Relaxed structures from a DFT study of interstitial H near the interface of amorphous HfO2 on amorphous InGaZn4O7

They can include metastable forms and reference structures, such as a clean host or a free molecule. Learned potentials proposed many of the starting structures, and made any amorphous part.

A periodic cell (Ga11HHf40In11O157Zn44, net moment 1 μB), relaxed in r2SCAN:
264
Lattice="11 0 0 0 11 0 0 0 26.5684" pbc="T T T"
O 4.384 8.606 0.136
O 10.944 7.104 0.547
O 2.95 6.466 0.658
In 1.469 2.503 0.838
O 6.766 8.956 0.919
O 9.718 9.485 0.868
Zn 7.337 7.098 1.114
Zn 0.159 10.771 1.057
O 6.18 5.532 1.315
Zn 5.908 1.782 1.42
O 1.287 4.466 1.465
Zn 2.862 8.357 1.453
O 1.864 9.956 1.498
O 5.172 10.972 1.512
In 7.99 10.494 1.585
O 10.862 1.564 2.026
Zn 4.433 6.014 1.963
Zn 3.332 0.057 2.148
Zn 10.163 7.912 2.172
O 7.803 1.423 2.318
O 2.64 1.86 2.461
Zn 5.531 9.143 2.52
O 5.417 3.217 2.589
O 8.908 4.101 2.694
Zn 6.934 4.351 2.694
Ga 9.303 2.335 2.791
O 8.424 7.241 2.781
O 4.238 7.79 2.876
Zn 1.483 5.175 3.202
O 3.466 5.41 3.602
O 0.125 6.501 3.639
O 7.055 9.948 3.58
Zn 0.993 1.858 3.698
In 3.742 3.211 3.732
O 10.258 9.157 3.894
O 4.035 10.546 3.986
In 9.047 5.704 4.12
Zn 5.814 0.248 4.378
O 1.72 3.539 4.426
O 9.972 1.842 4.531
Zn 8.209 8.691 4.473
O 7.089 4.875 4.62
Ga 3.628 7.034 4.608
O 2.204 8.358 4.585
Ga 0.416 7.947 4.757
Zn 10.162 10.91 4.768
O 5.028 2.057 5.038
O 1.395 0.401 5.071
Ga 2.779 10.038 5.16
Zn 6.376 3.353 5.471
O 8.271 7.187 5.672
O 5.063 7.389 5.709
Zn 1.054 4.718 5.899
O 10.046 4.952 5.855
H 0.396 9.832 5.998
Zn 9.584 3.058 6.106
Zn 6.525 6.138 6.083
O 8.874 10.349 6.116
O 2.425 6.091 6.245
O 6.022 10.852 6.382
Ga 1.211 1.397 6.649
O 0.112 7.783 6.573
O 7.784 2.419 6.731
Zn 5.39 8.99 6.738
Zn 4.689 1.302 6.776
Ga 7.706 0.499 6.942
O 0.496 3.045 6.924
O 5.363 4.501 6.876
O 3.332 9.515 6.882
In 9.447 6.551 7.333
Zn 10.303 9.552 7.348
O 2.868 1.153 7.428
Zn 3.724 5.292 7.483
Zn 2.019 7.659 7.539
O 0.041 0.415 7.696
O 7.626 5.529 7.985
In 6.598 3.653 8.414
O 6.364 8.351 8.351
O 5.245 2.024 8.51
Ga 2.681 10.477 8.461
Zn 0.657 3.908 8.722
O 10.676 5.571 8.743
O 9.436 8.434 8.72
O 1.404 9.146 8.745
O 7.702 0.29 8.757
O 3.486 6.926 8.844
O 2.622 4.165 8.886
Zn 3.326 2.371 9.21
Ga 0.238 0.961 9.45
Zn 4.653 8.37 9.452
Zn 5.754 0.549 9.633
In 6.738 6.467 9.619
O 4.197 10.258 9.597
O 2.041 0.781 9.837
O 10.693 2.635 9.833
In 7.736 9.359 9.781
O 5.344 4.906 10.025
In 10.966 8.967 10.308
Zn 8.27 1.367 10.437
O 7.374 3.135 10.409
In 3.291 5.529 10.449
O 10.109 10.902 10.388
Ga 10.294 5.93 10.477
O 8.44 6.137 10.881
O 6.056 8.007 10.863
O 4.079 2.108 11.038
O 0.572 7.126 11.04
O 6.915 10.987 11.101
Zn 5.576 3.369 11.359
O 8.955 8.87 11.486
In 3.325 10.996 11.529
Zn 8.419 4.284 11.64
O 10.418 4.574 11.741
Zn 10.767 2.647 11.788
O 1.582 9.793 11.903
O 2.287 4.603 12.072
O 3.716 6.898 12.096
Zn 2.07 7.959 12.177
Zn 9.413 10.635 12.245
O 9.082 1.611 12.299
Zn 2.742 2.677 12.392
Zn 8.303 7.402 12.549
Ga 5.169 7.958 12.581
O 4.709 9.749 12.582
Zn 6.378 10.787 12.947
O 1.019 1.825 12.969
Zn 0.572 5.45 13.084
O 5.141 4.02 13.161
O 6.552 7.03 13.417
O 3.705 0.946 13.455
O 8.175 4.111 13.561
Zn 3.485 5.129 13.609
Zn 1.042 10.872 13.689
O 6.537 1.622 13.784
O 1.388 7.122 13.774
Ga 8.268 2.28 13.872
O 9.549 6.671 13.88
O 10.209 9.976 13.873
Zn 6.477 5.092 13.977
Zn 10.745 8.127 14.336
O 7.169 9.589 14.277
O 2.947 3.215 14.387
O 10.93 4.27 14.635
Zn 4.075 10.268 14.599
Hf 4.8 2.243 14.676
O 4.521 8.213 14.713
O 2.18 9.724 14.868
Hf 1.135 2.695 14.986
O 9.319 1.528 15.183
Hf 9.275 5.261 15.338
O 3.106 5.76 15.43
Hf 2.581 7.718 15.419
Hf 8.744 10.326 15.372
Hf 6.509 7.846 15.53
O 0.984 0.857 15.598
O 7.26 5.894 15.611
O 4.758 0.691 16.014
O 5.099 3.77 16.032
O 8.468 8.346 16.113
O 8.194 3.756 16.224
O 0.648 7.937 16.157
O 7.529 0.464 16.536
O 10.252 9.995 16.62
O 1.835 3.314 16.807
Hf 1.312 10.276 16.865
O 5.372 6.569 17.012
O 5.872 9.104 17.009
Hf 3.385 4.64 17.119
O 9.812 6.022 17.118
Hf 8.727 2.066 17.225
O 2.905 8.779 17.182
Hf 6.599 4.711 17.374
Hf 10.101 8.026 17.469
Hf 5.84 0.071 17.663
O 1.944 0.695 18.083
O 10.246 3.511 18.06
Hf 4.467 7.921 18.192
O 10.152 1.025 18.292
O 7.237 2.859 18.328
O 2.968 6.23 18.315
Hf 0.904 2.301 18.514
O 4.882 4.266 18.497
O 0.338 9.381 18.643
O 7.68 5.806 18.735
O 8.748 8.658 18.917
O 7.49 0.285 19.001
O 4.726 9.877 18.968
O 5.083 1.486 19.206
O 2.308 3.797 19.22
Hf 9.562 5.105 19.182
O 0.268 6.825 19.308
Hf 9.353 10.599 19.566
O 5.627 7.411 19.832
Hf 4.18 3.224 20.086
Hf 1.83 5.665 20.088
Hf 7.2 1.98 20.317
Hf 7.653 7.683 20.298
O 8.642 3.628 20.376
Hf 1.064 8.768 20.379
O 0.621 1.988 20.514
O 2.741 7.561 20.62
O 2.386 10.306 20.566
Hf 4.347 10.963 20.558
O 10.938 4.662 20.736
O 8.975 1.112 20.845
O 8.968 6.392 20.937
O 5.889 3.408 21.107
O 10.868 10.335 21.052
O 3.325 1.663 21.183
O 3.566 4.993 21.193
O 8.338 9.507 21.284
O 6.154 0.509 21.43
Hf 10.004 2.733 21.568
Hf 4.68 7.362 21.671
Hf 1.574 0.712 21.842
O 4.699 9.431 21.89
O 10.946 7.972 22.059
O 6.699 7.972 22.163
O 1.396 5.926 22.313
Hf 10.207 5.886 22.472
O 5.736 5.869 22.646
O 7.848 2.523 22.666
Hf 6.581 10.027 22.717
Hf 9.877 9.857 22.848
O 10.83 1.14 22.947
O 1.721 3.235 22.945
Hf 6.534 4.054 22.974
O 1.623 9.711 23.005
Hf 2.943 4.66 23.141
O 10.292 3.93 23.202
O 8.268 5.474 23.443
O 3.562 7.278 23.364
Hf 1.531 7.698 23.46
O 4.615 3.466 23.627
O 8.273 10.874 23.558
O 2.358 0.98 23.784
O 8.829 8.252 23.779
Hf 7.099 7.064 24.098
O 5.718 0.581 24.233
Hf 0.53 2.458 24.486
O 10.951 6.709 24.475
O 6.046 8.877 24.507
Hf 7.751 1.494 24.655
O 10.768 9.668 24.738
Hf 4.057 1.87 24.853
Zn 9.13 4.131 24.899
O 2.452 5.665 24.856
O 7.173 3.563 24.973
Hf 1.832 10.419 25.003
O 9.538 2.084 25.107
O 5.589 6.102 25.259
O 2.134 8.399 25.285
Hf 3.902 7.152 25.474
O 2.389 2.905 25.575
Hf 9.842 8.088 25.641
O 10.977 4.098 25.736
O 3.655 0.013 25.768
O 8.179 6.993 25.912
O 0.811 0.87 26.053
Hf 5.554 10.171 26.067
O 7.284 0.377 26.318
Zn 5.901 4.388 26.268
O 5.099 2.593 26.38
Hf 1.086 5.634 26.4

A periodic cell (Ga11HHf40In11O157Zn44, charge +1), relaxed in r2SCAN:
264
Lattice="11 0 0 0 11 0 0 0 26.5684" pbc="T T T"
O 4.4 8.643 0.211
O 10.969 7.152 0.588
O 2.951 6.484 0.665
In 1.471 2.542 0.838
O 9.727 9.522 0.89
O 6.79 8.986 1.001
Zn 7.355 7.114 1.127
Zn 0.176 10.803 1.053
O 6.178 5.569 1.329
Zn 5.87 1.855 1.422
Zn 2.75 8.315 1.443
O 5.184 0.015 1.526
O 1.283 4.499 1.486
In 7.999 10.574 1.526
O 1.855 9.959 1.554
O 10.824 1.624 1.975
Zn 4.403 5.969 1.978
Zn 3.322 0.077 2.146
O 7.769 1.541 2.189
Zn 10.217 8.018 2.224
Zn 5.304 9.11 2.242
O 2.574 1.837 2.503
O 5.34 3.294 2.576
O 8.893 4.197 2.628
Ga 9.27 2.433 2.684
Zn 6.895 4.386 2.717
O 8.453 7.3 2.813
O 4.195 7.742 2.894
Zn 1.445 5.205 3.226
O 3.425 5.378 3.632
Zn 0.86 1.892 3.682
O 0.108 6.57 3.665
O 7.493 10.234 3.698
In 3.692 3.188 3.754
O 10.489 9.388 3.939
O 4.119 10.492 3.962
In 9.072 5.699 4.129
Zn 5.875 0.217 4.358
O 9.856 1.831 4.446
O 1.657 3.51 4.435
Zn 7.992 8.512 4.36
Zn 9.281 10.93 4.473
O 7.119 4.847 4.639
Ga 3.635 6.978 4.64
O 2.233 8.31 4.633
H 0.648 10.587 4.652
Ga 0.415 8.009 4.798
O 1.378 0.181 5.005
O 5.024 2.028 5.004
Ga 2.952 9.915 5.186
Zn 6.346 3.339 5.472
O 8.268 7.177 5.661
O 5.109 7.366 5.681
Zn 1.036 4.67 5.931
O 10.044 4.936 5.866
Zn 9.525 3.037 6.081
Zn 6.531 6.085 6.137
O 2.393 6.053 6.279
O 8.863 10.436 6.259
O 6.004 10.827 6.367
Ga 1.135 1.287 6.621
O 0.085 7.909 6.594
Zn 4.67 1.284 6.752
O 7.738 2.422 6.755
Zn 5.429 8.942 6.782
O 0.424 2.936 6.886
O 5.337 4.467 6.872
O 3.387 9.428 6.916
Ga 7.633 0.518 7.029
O 2.827 1.038 7.274
In 9.459 6.565 7.344
Zn 10.178 9.541 7.365
Zn 3.706 5.255 7.509
Zn 1.99 7.614 7.578
O 0.132 0.238 7.711
O 7.61 5.522 7.96
In 6.564 3.635 8.43
O 6.368 8.322 8.378
O 5.202 1.989 8.492
Ga 2.686 10.437 8.455
Zn 0.636 3.851 8.698
O 10.69 5.54 8.721
O 7.652 0.282 8.825
O 3.505 6.872 8.849
O 9.399 8.364 8.765
O 1.492 9.063 8.835
O 2.596 4.12 8.876
Zn 3.326 2.355 9.233
Ga 0.255 0.905 9.441
Zn 4.637 8.339 9.477
In 6.743 6.444 9.626
O 4.202 10.234 9.604
Zn 5.72 0.557 9.695
O 2.075 0.785 9.786
O 10.69 2.576 9.805
In 7.706 9.336 9.841
O 5.34 4.876 10.015
In 10.963 8.921 10.306
O 7.366 3.123 10.412
O 10.126 10.857 10.384
Zn 8.248 1.353 10.479
In 3.281 5.5 10.459
Ga 10.299 5.897 10.462
O 8.446 6.109 10.875
O 6.057 7.982 10.877
O 4.11 2.073 11.042
O 0.571 7.085 11.051
O 6.9 10.973 11.149
Zn 5.585 3.362 11.383
O 8.958 8.852 11.512
In 3.332 10.967 11.537
Zn 8.426 4.264 11.65
O 10.428 4.538 11.721
Zn 10.786 2.618 11.77
O 1.586 9.787 11.909
O 2.296 4.569 12.073
O 3.716 6.88 12.097
Zn 2.073 7.95 12.179
Zn 9.434 10.617 12.25
O 9.098 1.595 12.302
Zn 2.767 2.647 12.409
Zn 8.311 7.374 12.559
Ga 5.168 7.936 12.603
O 4.707 9.726 12.598
O 1.031 1.809 12.967
Zn 6.369 10.775 12.989
Zn 0.556 5.444 13.079
O 5.146 4.013 13.172
O 6.561 7.013 13.427
O 3.723 0.938 13.457
O 8.185 4.099 13.568
Zn 3.481 5.117 13.614
Zn 1.05 10.86 13.697
O 6.551 1.618 13.801
O 1.396 7.109 13.777
Ga 8.284 2.269 13.88
O 9.568 6.648 13.879
O 10.217 9.965 13.884
Zn 6.486 5.076 13.995
Zn 10.753 8.115 14.341
O 7.169 9.574 14.301
O 2.958 3.203 14.4
O 10.936 4.26 14.636
Zn 4.078 10.257 14.61
Hf 4.812 2.234 14.689
O 4.529 8.194 14.722
O 2.188 9.713 14.875
Hf 1.142 2.686 14.987
O 9.335 1.521 15.191
Hf 9.29 5.252 15.353
O 3.113 5.75 15.436
Hf 2.585 7.707 15.425
Hf 8.755 10.318 15.381
Hf 6.519 7.838 15.539
O 0.998 0.849 15.604
O 7.274 5.888 15.622
O 4.763 0.678 16.021
O 5.113 3.764 16.043
O 8.484 8.335 16.12
O 8.207 3.75 16.233
O 0.654 7.931 16.163
O 7.537 0.462 16.539
O 10.26 9.994 16.631
O 1.838 3.31 16.813
Hf 1.323 10.272 16.873
O 5.382 6.561 17.023
O 5.884 9.096 17.019
Hf 3.394 4.63 17.12
O 9.827 6.017 17.135
Hf 8.736 2.058 17.23
O 2.913 8.772 17.188
Hf 6.608 4.712 17.383
Hf 10.109 8.026 17.474
Hf 5.849 0.064 17.665
O 1.955 0.692 18.091
O 10.253 3.509 18.08
Hf 4.474 7.919 18.197
O 10.166 1.025 18.298
O 7.251 2.863 18.338
O 2.973 6.222 18.317
Hf 0.917 2.301 18.516
O 4.891 4.264 18.506
O 7.69 5.812 18.749
O 0.344 9.383 18.654
O 8.757 8.659 18.927
O 7.505 0.289 19.002
O 4.734 9.875 18.973
O 5.093 1.489 19.213
O 2.319 3.794 19.23
Hf 9.569 5.104 19.19
O 0.285 6.836 19.334
Hf 9.366 10.601 19.567
O 5.636 7.413 19.843
Hf 4.189 3.226 20.093
Hf 1.852 5.67 20.083
Hf 7.21 1.984 20.312
Hf 7.661 7.679 20.298
O 8.646 3.636 20.394
Hf 1.069 8.762 20.385
O 0.632 1.992 20.523
O 2.759 7.567 20.616
O 2.393 10.303 20.569
Hf 4.353 10.967 20.557
O 8.985 1.117 20.85
O 10.947 4.668 20.752
O 8.98 6.396 20.948
O 5.9 3.41 21.116
O 10.876 10.335 21.061
O 3.331 1.664 21.191
O 3.582 5.01 21.199
O 8.346 9.509 21.295
O 6.167 0.509 21.428
Hf 10.014 2.736 21.569
Hf 4.686 7.373 21.675
Hf 1.582 0.71 21.835
O 4.708 9.438 21.894
O 10.948 7.981 22.089
O 6.709 7.976 22.175
O 1.407 5.951 22.328
Hf 10.229 5.886 22.463
O 7.859 2.527 22.68
O 5.739 5.882 22.67
Hf 6.592 10.031 22.705
Hf 9.879 9.864 22.851
O 10.844 1.151 22.956
O 1.748 3.28 22.974
Hf 6.546 4.069 22.968
O 1.64 9.721 23.014
O 10.304 3.933 23.214
Hf 2.97 4.705 23.152
O 3.569 7.295 23.378
O 8.284 5.492 23.456
Hf 1.536 7.712 23.485
O 4.632 3.49 23.632
O 8.276 10.884 23.554
O 2.365 1.006 23.783
O 8.826 8.276 23.81
Hf 7.112 7.073 24.104
O 5.705 0.593 24.229
Hf 0.542 2.484 24.481
O 10.967 6.724 24.521
O 6.014 8.879 24.525
Hf 7.77 1.521 24.626
O 10.784 9.677 24.748
Hf 4.053 1.903 24.838
Zn 9.139 4.148 24.907
O 2.471 5.705 24.879
O 7.179 3.585 24.974
Hf 1.834 10.445 24.993
O 9.545 2.098 25.119
O 5.596 6.132 25.282
O 2.167 8.437 25.307
Hf 3.923 7.196 25.49
O 2.397 2.929 25.587
Hf 9.853 8.108 25.661
O 3.657 0.042 25.779
O 10.984 4.113 25.754
O 8.184 7.021 25.938
Hf 5.549 10.22 26.017
O 0.828 0.889 26.061
O 7.281 0.357 26.265
Zn 5.913 4.416 26.266
O 5.098 2.622 26.372
Hf 1.08 5.664 26.402

A periodic cell (Ga11HHf40In11O157Zn44, net moment 1 μB), relaxed in r2SCAN:
264
Lattice="11 0 0 0 11 0 0 0 26.5684" pbc="T T T"
O 4.425 8.62 0.038
O 2.975 6.464 0.608
O 10.964 7.112 0.568
In 1.483 2.524 0.849
O 6.82 8.991 0.846
O 9.734 9.494 0.881
Zn 0.152 10.802 1.043
Zn 7.346 7.118 1.102
O 6.199 5.541 1.297
Zn 2.852 8.386 1.264
Zn 5.884 1.812 1.427
O 1.871 9.973 1.428
O 1.331 4.496 1.459
O 5.167 10.993 1.486
In 8.017 10.544 1.555
Zn 4.408 5.924 1.874
O 10.854 1.584 2.015
Zn 3.328 0.048 2.152
Zn 10.17 7.93 2.194
O 7.783 1.474 2.283
Zn 5.597 9.21 2.412
O 2.62 1.843 2.489
O 5.338 3.28 2.552
O 8.887 4.129 2.683
Zn 6.909 4.344 2.691
O 4.314 7.839 2.651
Ga 9.294 2.365 2.774
O 8.419 7.269 2.783
Zn 1.475 5.212 3.199
O 7.069 9.977 3.548
O 3.45 5.5 3.62
Zn 0.98 1.805 3.715
O 0.101 6.481 3.713
In 3.715 3.22 3.758
O 10.301 9.156 3.922
O 3.981 10.463 3.979
In 8.993 5.71 4.126
Ga 3.854 7.227 4.311
Zn 5.761 0.209 4.375
O 1.69 3.538 4.404
O 9.951 1.857 4.51
Zn 8.193 8.701 4.466
O 7.033 4.854 4.617
O 2.252 8.215 4.731
Zn 10.136 10.92 4.735
Ga 0.401 7.939 4.813
O 4.977 2.031 5.037
O 1.277 0.267 5.103
Ga 2.746 9.995 5.208
Zn 6.318 3.335 5.493
O 8.21 7.19 5.669
O 5.044 7.409 5.659
Zn 0.85 4.525 5.851
O 9.925 4.918 5.89
H 2.299 6.55 6.002
Zn 9.477 3.006 6.115
Zn 6.485 6.127 6.079
O 8.892 10.347 6.109
O 6.012 10.822 6.348
O 2.095 5.856 6.646
O 0.037 7.879 6.613
Ga 1.157 1.317 6.662
O 7.716 2.377 6.737
Zn 4.625 1.217 6.776
Zn 5.34 8.985 6.773
Ga 7.673 0.456 6.937
O 5.351 4.547 6.907
O 3.406 9.668 6.902
O 0.373 2.942 6.959
In 9.397 6.569 7.334
Zn 10.182 9.536 7.416
O 2.806 1.192 7.458
O 0.079 0.269 7.731
Zn 3.744 5.233 7.665
O 7.682 5.461 8.03
Zn 1.479 7.255 8.166
O 6.291 8.269 8.348
In 6.599 3.599 8.422
O 5.223 1.984 8.494
Ga 2.632 10.409 8.485
Zn 0.661 3.902 8.724
O 10.917 5.758 8.717
O 7.664 0.22 8.75
O 9.373 8.371 8.798
O 3.373 6.844 8.95
O 1.382 9.067 8.891
O 2.608 4.113 8.962
Zn 3.303 2.306 9.214
Ga 0.219 0.945 9.45
Zn 4.583 8.304 9.459
Zn 5.72 0.508 9.626
In 6.735 6.425 9.622
O 4.167 10.207 9.625
O 10.691 2.634 9.813
In 7.663 9.312 9.821
O 2.01 0.72 9.858
O 5.341 4.864 10.038
Zn 8.256 1.326 10.436
O 7.375 3.1 10.424
In 10.908 9.016 10.428
O 10.051 10.949 10.419
Ga 10.312 5.955 10.467
In 3.315 5.445 10.558
O 8.462 6.131 10.871
O 6.035 7.976 10.864
O 4.062 2.08 11.048
O 0.555 7.151 11.086
O 6.885 10.98 11.114
Zn 5.585 3.308 11.378
O 8.924 8.893 11.537
In 3.315 10.968 11.544
Zn 8.435 4.264 11.63
O 10.434 4.57 11.701
Zn 10.765 2.634 11.779
O 1.56 9.786 11.958
O 2.262 4.573 12.148
O 3.717 6.87 12.155
Zn 2.078 7.947 12.196
O 9.07 1.63 12.322
Zn 9.351 10.665 12.295
Zn 2.744 2.642 12.423
Zn 8.31 7.382 12.559
Ga 5.171 7.945 12.592
O 4.701 9.73 12.607
O 1.006 1.818 12.982
Zn 6.361 10.789 12.966
Zn 0.553 5.449 13.094
O 5.135 4.004 13.171
O 6.558 7.027 13.427
O 3.716 0.937 13.469
O 8.181 4.121 13.561
Zn 3.482 5.104 13.66
Zn 1.032 10.864 13.708
O 6.541 1.624 13.805
O 1.384 7.12 13.798
Ga 8.269 2.293 13.898
O 9.563 6.66 13.881
O 10.197 9.977 13.893
Zn 6.476 5.086 13.969
Zn 10.744 8.129 14.345
O 7.158 9.593 14.297
O 2.946 3.192 14.424
O 10.919 4.263 14.638
Zn 4.074 10.259 14.616
Hf 4.802 2.234 14.697
O 4.52 8.204 14.745
O 2.182 9.724 14.892
Hf 1.12 2.684 14.992
O 9.327 1.535 15.202
Hf 9.271 5.256 15.342
Hf 2.579 7.713 15.433
Hf 8.74 10.323 15.39
O 3.099 5.754 15.461
Hf 6.509 7.842 15.539
O 0.978 0.851 15.615
O 7.258 5.888 15.613
O 4.755 0.683 16.033
O 5.1 3.767 16.051
O 8.474 8.336 16.114
O 8.19 3.75 16.229
O 0.647 7.947 16.172
O 7.524 0.475 16.536
O 10.243 9.995 16.643
O 1.819 3.308 16.816
Hf 1.309 10.271 16.876
O 5.386 6.573 17.022
O 5.883 9.105 17.022
Hf 3.379 4.621 17.133
O 9.814 6.017 17.121
Hf 8.729 2.064 17.24
O 2.9 8.776 17.201
Hf 6.6 4.72 17.379
Hf 10.103 8.021 17.477
Hf 5.845 0.072 17.67
O 1.955 0.686 18.095
O 10.248 3.508 18.069
Hf 4.471 7.926 18.193
O 10.168 1.026 18.295
O 7.249 2.883 18.345
O 2.97 6.224 18.315
Hf 0.911 2.294 18.512
O 4.89 4.276 18.507
O 7.69 5.829 18.748
O 0.336 9.38 18.66
O 8.746 8.669 18.912
O 7.513 0.309 18.995
O 4.734 9.878 18.978
O 5.09 1.489 19.205
O 2.323 3.795 19.211
Hf 9.577 5.106 19.181
O 0.272 6.821 19.301
Hf 9.369 10.601 19.569
O 5.631 7.403 19.824
Hf 4.192 3.223 20.085
Hf 1.844 5.67 20.073
Hf 7.219 1.993 20.323
Hf 7.662 7.66 20.268
O 8.656 3.643 20.39
Hf 1.081 8.776 20.387
O 0.638 1.991 20.517
O 2.759 7.563 20.607
O 2.403 10.308 20.589
Hf 4.363 10.97 20.565
O 10.955 4.662 20.736
O 8.996 1.124 20.844
O 8.994 6.399 20.931
O 5.9 3.418 21.104
O 10.886 10.343 21.058
O 3.342 1.668 21.195
O 3.568 4.987 21.19
O 8.357 9.514 21.282
O 6.175 0.516 21.422
Hf 10.025 2.742 21.567
Hf 4.696 7.37 21.66
Hf 1.588 0.725 21.851
O 4.735 9.432 21.879
O 6.73 7.957 22.135
O 10.964 7.977 22.064
O 1.408 5.934 22.309
Hf 10.222 5.89 22.462
O 5.734 5.879 22.641
O 7.851 2.531 22.657
Hf 6.637 10.012 22.671
O 1.714 3.216 22.925
Hf 9.91 9.868 22.858
O 10.837 1.141 22.952
Hf 6.539 4.067 22.965
O 1.619 9.717 23.027
Hf 2.933 4.641 23.121
O 10.303 3.94 23.207
O 8.279 5.482 23.423
O 3.575 7.329 23.355
Hf 1.539 7.699 23.471
O 8.297 10.882 23.548
O 4.619 3.475 23.618
O 2.361 0.986 23.795
O 8.857 8.258 23.78
Hf 7.133 7.075 24.085
O 5.731 0.609 24.229
Hf 0.533 2.459 24.493
O 10.963 6.711 24.491
O 6.101 8.9 24.464
Hf 7.764 1.508 24.629
Hf 4.064 1.883 24.848
O 2.457 5.681 24.817
O 10.773 9.684 24.762
Zn 9.141 4.144 24.898
O 7.189 3.575 24.959
Hf 1.843 10.425 25.022
O 9.547 2.097 25.107
O 5.623 6.104 25.24
O 2.128 8.394 25.306
Hf 3.938 7.142 25.419
O 2.395 2.927 25.573
O 10.983 4.107 25.745
Hf 9.857 8.095 25.655
O 3.672 0.028 25.757
O 8.202 6.986 25.906
Hf 5.587 10.2 26.008
O 0.821 0.893 26.052
O 7.304 0.404 26.295
Zn 5.935 4.392 26.256
O 5.105 2.613 26.372
Hf 1.095 5.648 26.377
